Relaxed structures from a DFT study of interstitial H in amorphous InGaZnO4

They can include metastable forms and reference structures, such as a clean host or a free molecule. Learned potentials proposed many of the starting structures, and made any amorphous part.

A periodic cell (Ga24HIn24O96Zn24, charge -1), relaxed in HSE06:
169
Lattice="12.9211 0 0 0 12.9211 0 0 0 12.9211" pbc="T T T"
Zn 11.971 5.286 0.021
O 10.625 6.764 0.045
O 11.411 3.36 0.132
O 9.084 11.513 0.099
Ga 8.796 6.863 0.179
Ga 10.064 0.097 0.411
O 8.193 4.03 0.465
O 2.814 6.778 0.637
O 5.884 7.979 0.634
O 9.148 1.666 0.666
In 3.597 4.681 0.662
O 1.107 10.99 0.78
Ga 4.052 8.294 0.9
O 6.261 1.639 1.117
O 11.306 9.671 1.061
O 5.676 5.023 1.166
In 7.429 9.808 1.239
O 3.405 2.648 1.431
In 12.03 7.799 1.476
Ga 12.391 11.055 1.507
O 1.601 0.708 1.56
Ga 7.757 2.55 1.57
O 11.379 12.639 1.602
O 12.816 5.802 1.665
O 3.64 9.901 1.662
O 8.074 6.622 1.907
Ga 6.165 6.603 2.039
In 2.67 11.801 1.968
In 12.257 3.314 2.168
Ga 1.734 2.347 2.322
Zn 4.818 1.568 2.425
Zn 1.575 6.604 2.442
O 0.782 8.44 2.646
O 2.996 5.19 2.742
O 4.575 7.525 2.707
O 6.159 10.209 2.805
O 8.787 9.853 2.895
Zn 9.305 5.637 3.046
O 10.68 4.303 3.075
O 3.934 0.018 3.182
H 2.492 4.534 3.246
O 10.729 7.213 3.242
O 8.13 2.984 3.27
O 12.53 11.03 3.361
In 4.21 9.46 3.639
O 5.074 2.885 3.807
In 11.338 12.768 3.755
O 11.768 1.89 3.898
Zn 12.009 5.646 3.923
Ga 9.772 8.643 3.874
O 9.261 0.421 3.963
O 6.178 5.925 3.97
Ga 0.78 9.738 3.961
O 2.417 10.672 3.976
O 2.009 2.847 4.096
Zn 9.852 2.494 4.163
Zn 4.115 6.178 4.16
Ga 7.245 9.794 4.209
O 0.916 6.11 4.294
In 6.745 3.906 4.426
O 8.105 8.208 4.699
Ga 3.661 3.084 4.933
O 8.58 5.34 5.003
In 3.019 12.765 5
O 1.038 0.32 5.182
Ga 7.341 6.704 5.243
O 3.297 7.762 5.193
Ga 7.999 12.873 5.152
O 10.594 9.418 5.309
O 5.537 9.527 5.266
In 0.309 2.484 5.385
O 6.249 0.255 5.512
Ga 1.535 7.271 5.509
O 7.856 10.982 5.515
O 11.955 4.392 5.551
O 3.849 4.794 5.572
O 0.486 8.798 5.606
O 11.34 12.298 5.768
O 3.681 1.642 6.099
O 9.51 2.754 6.116
O 6.405 3.5 6.384
In 9.849 11.063 6.378
In 10.029 4.731 6.522
O 3.676 11.591 6.534
Zn 4.624 8.101 6.64
In 5.727 11.243 6.58
Ga 0.005 12.63 6.606
O 6.436 6.905 6.831
In 11.69 8.475 6.856
O 8.755 12.87 6.917
In 5.749 1.641 7.03
O 1.554 3.538 6.98
Zn 0.032 4.913 7.122
O 10.418 6.834 7.064
O 12.842 1.45 7.206
O 1.231 6.444 7.191
In 2.98 5.094 7.389
Ga 9.121 1.655 7.486
Zn 6.601 5.012 7.537
O 0.526 11.138 7.505
Zn 2.368 10.802 7.609
Zn 2.507 1.982 7.772
O 5.483 9.598 7.956
O 10.693 10.07 7.981
O 3.776 6.907 8.06
O 11.423 4.332 8.225
O 8.526 5.074 8.209
O 5.835 12.611 8.214
Zn 6.669 8.131 8.42
O 7.583 1.993 8.524
Zn 11.977 2.4 8.543
O 4.456 2.063 8.61
Ga 9.346 6.721 8.599
Zn 1.758 7.686 8.74
O 2.75 9.346 8.765
O 2.276 0.39 8.925
O 10.257 1.543 8.905
O 12.73 8.316 8.898
O 8.441 8.279 8.995
Zn 7.414 0.134 9.236
O 5.705 4.971 9.181
O 2.926 4.276 9.34
In 12.453 10.386 9.278
Ga 4.401 9.585 9.503
Zn 9.441 9.849 9.483
O 12.081 12.485 9.463
In 4.297 0.195 9.632
Zn 8.02 3.622 9.697
O 8.958 11.848 9.888
Ga 10.435 0.116 10.026
In 4.345 6.342 10.024
O 10.388 6.367 10.024
Ga 11.178 4.616 10.069
Ga 0.902 12.861 10.061
O 12.602 3.147 10.234
In 4.737 3.408 10.189
O 5.47 8.154 10.182
O 4.164 11.157 10.434
O 2.216 6.637 10.492
O 1.088 11.071 10.502
In 1.369 4.459 10.668
O 9.692 3.704 10.792
In 11.796 7.621 10.85
O 10.912 9.582 10.768
O 6.48 0.031 11.054
O 12.539 5.551 11.09
O 6.701 3.272 11.23
O 4.23 1.635 11.307
O 0.965 0.96 11.556
Zn 7.84 11.662 11.592
O 10.765 0.726 11.722
O 4.678 5.038 11.691
Zn 12.304 2.01 11.816
Zn 6.666 8.201 11.765
O 7.52 6.3 11.876
In 2.315 10.709 12.049
Zn 6.103 1.59 12.136
Ga 1.943 7.52 12.088
O 3.231 8.869 12.06
Zn 5.138 11.608 12.144
O 6.548 10.386 12.319
O 2.091 3.695 12.396
Ga 6.586 4.801 12.416
O 0.235 8.025 12.369
Ga 9.612 3.183 12.539
Zn 10.104 9.854 12.538
In 2.629 1.467 12.686
O 8.529 8.68 12.728
O 3.508 12.285 12.872
